Relaxed structures: Al0.625Ga0.375N/In0.125Al0.625Ga0.25N on AlN(0001)

Each layer is strained to the substrate's lattice, and an alloy is one quasirandom cell.

A superlattice of the two layers (Al32Ga13In3N48), relaxed in r2SCAN:
96
Lattice="6.204 0 0 -3.102 5.3728 0 0 0 30.8293" pbc="T T T"
N 1.557 0.876 0.649
N 4.636 0.879 0.635
N 3.101 3.579 0.624
N -0.008 3.59 0.654
Al -0.007 1.777 1.224
Al 3.099 1.781 1.248
Al 1.548 4.474 1.249
Al -1.558 4.473 1.26
N -0.005 1.743 3.128
N 3.099 1.747 3.141
N -1.557 4.512 3.137
N 1.55 4.512 3.131
Al 1.545 0.896 3.777
Al 4.651 0.895 3.777
Ga -0.003 3.571 3.778
Ga 3.098 3.573 3.788
N 1.548 0.93 5.684
N 4.651 0.929 5.684
N -0.002 3.541 5.719
N 3.099 3.542 5.725
Al -0.003 1.781 6.328
Al 3.099 1.779 6.328
Ga -1.552 4.481 6.359
Ga 1.547 4.48 6.36
N -0.002 1.824 8.221
N 3.1 1.823 8.221
N -1.552 4.438 8.314
N 1.548 4.438 8.315
Ga 1.548 0.903 8.914
Ga 4.652 0.903 8.914
Al -0.002 3.568 8.911
Al 3.1 3.569 8.904
N -0.001 3.567 10.811
N 3.101 3.569 10.8
N 1.548 0.898 10.867
N 4.653 0.898 10.867
Al 3.101 1.795 11.449
Al -1.555 4.464 11.416
Al 1.553 4.465 11.415
Al -0.001 1.791 11.464
N 3.101 1.763 13.337
N -1.558 4.501 13.298
N 1.558 4.501 13.297
N -0.001 1.753 13.366
Al 1.565 0.88 13.951
Al 4.639 0.88 13.952
Ga 0 3.598 13.981
Ga 3.101 3.583 14.004
N 1.639 0.796 15.824
N 4.565 0.795 15.824
N 0.001 3.71 15.923
N 3.102 3.617 15.984
In 0 1.768 16.621
Ga 3.103 1.765 16.572
Al -1.539 4.485 16.576
Al 1.541 4.486 16.58
N -1.545 4.49 18.495
N 1.549 4.492 18.504
N 3.105 1.78 18.554
N 0.001 1.787 18.731
Al 3.106 3.59 19.11
Al 1.568 0.883 19.198
Al 4.641 0.886 19.212
Al 0 3.608 19.165
N -0.002 3.573 21.043
N 3.112 3.557 21
N 1.565 0.923 21.085
N 4.649 0.932 21.112
Al 0.018 1.812 21.68
Al 3.094 1.817 21.694
Ga -1.555 4.473 21.733
Ga 1.564 4.462 21.716
N 0.091 1.902 23.573
N 3.024 1.913 23.565
N -1.555 4.442 23.701
N 1.566 4.354 23.65
Ga 1.568 0.917 24.28
Al 0.015 3.603 24.299
Al 3.097 3.59 24.333
In 4.651 0.917 24.358
N 1.649 0.819 26.23
N 0.012 3.725 26.205
N 3.102 3.626 26.283
N 4.575 0.82 26.45
Al -1.535 4.481 26.921
Ga 3.085 1.81 27.011
Al 1.545 4.459 26.981
In 0.045 1.83 27.054
N -1.55 4.471 28.874
N 1.54 4.452 28.908
N 3.084 1.787 28.978
N -0.002 1.785 29.154
Al 3.101 3.583 29.547
Al 1.56 0.868 29.6
Al 4.629 0.868 29.576
Al -0.009 3.597 29.596

A superlattice of the two layers (Al30Ga16In2N48), relaxed in r2SCAN:
96
Lattice="6.204 0 0 -3.102 5.3728 0 0 0 30.8293" pbc="T T T"
N -0.005 1.739 0.566
N 3.098 1.744 0.577
N -1.558 4.509 0.635
N 1.549 4.509 0.628
Al 1.545 0.902 1.235
Al 4.65 0.901 1.235
Ga -0.003 3.559 1.244
Ga 3.097 3.562 1.257
N 1.547 0.933 3.147
N 4.65 0.933 3.146
N -0.003 3.539 3.187
N 3.098 3.539 3.194
Al -0.003 1.781 3.798
Al 3.099 1.78 3.798
Ga -1.553 4.481 3.824
Ga 1.547 4.48 3.825
N -0.003 1.826 5.691
N 3.099 1.826 5.691
N -1.553 4.439 5.781
N 1.548 4.439 5.782
Ga 1.548 0.903 6.379
Ga 4.65 0.903 6.379
Al -0.003 3.572 6.38
Al 3.1 3.572 6.379
N 1.549 0.901 8.33
N 4.652 0.901 8.33
N -0.002 3.574 8.284
N 3.101 3.574 8.283
Al -0.001 1.792 8.921
Al 3.101 1.793 8.922
Al -1.553 4.474 8.896
Al 1.55 4.474 8.896
N 0 1.754 10.811
N 3.102 1.754 10.811
N -1.552 4.519 10.788
N 1.551 4.52 10.787
Al 1.551 0.903 11.444
Al 4.653 0.902 11.444
Ga 0 3.583 11.448
Ga 3.101 3.583 11.449
N 1.551 0.942 13.349
N 4.654 0.941 13.348
N 0.002 3.549 13.392
N 3.102 3.549 13.393
Al 0 1.785 14.004
Al 3.104 1.784 14.004
Ga -1.55 4.494 14.019
Ga 1.551 4.496 14.025
N 0.001 1.789 15.909
N 3.106 1.788 15.907
N -1.548 4.487 15.968
N 1.552 4.489 15.977
Al 1.553 0.906 16.544
Al 0 3.578 16.536
Al 3.107 3.578 16.53
Al 4.656 0.91 16.558
N 1.553 0.933 18.442
N -0.002 3.548 18.416
N 3.111 3.548 18.405
N 4.658 0.941 18.47
Al 0.017 1.805 19.081
Al 3.094 1.808 19.068
Ga -1.551 4.474 19.096
Ga 1.558 4.462 19.081
N 3.023 1.9 20.942
N 0.089 1.892 20.965
N 1.561 4.347 21.021
N -1.554 4.437 21.071
Ga 1.568 0.907 21.664
In 4.647 0.906 21.741
Al 0.013 3.598 21.68
Al 3.095 3.582 21.703
N 1.647 0.81 23.612
N 0.01 3.719 23.588
N 3.1 3.62 23.661
N 4.572 0.812 23.832
Al -1.537 4.475 24.307
In 0.042 1.821 24.433
Ga 3.082 1.803 24.392
Al 1.543 4.452 24.367
N 1.539 4.448 26.299
N -1.55 4.467 26.265
N 3.084 1.779 26.36
N -0.002 1.777 26.533
Al 3.1 3.574 26.929
Al 1.559 0.866 26.99
Al 4.629 0.866 26.969
Al -0.009 3.587 26.98
N 3.1 3.534 28.83
N 1.556 0.912 28.876
N 4.636 0.914 28.864
N -0.009 3.547 28.864
Al -0.007 1.773 29.48
Al 3.098 1.777 29.502
Ga -1.561 4.468 29.526
Ga 1.55 4.469 29.516
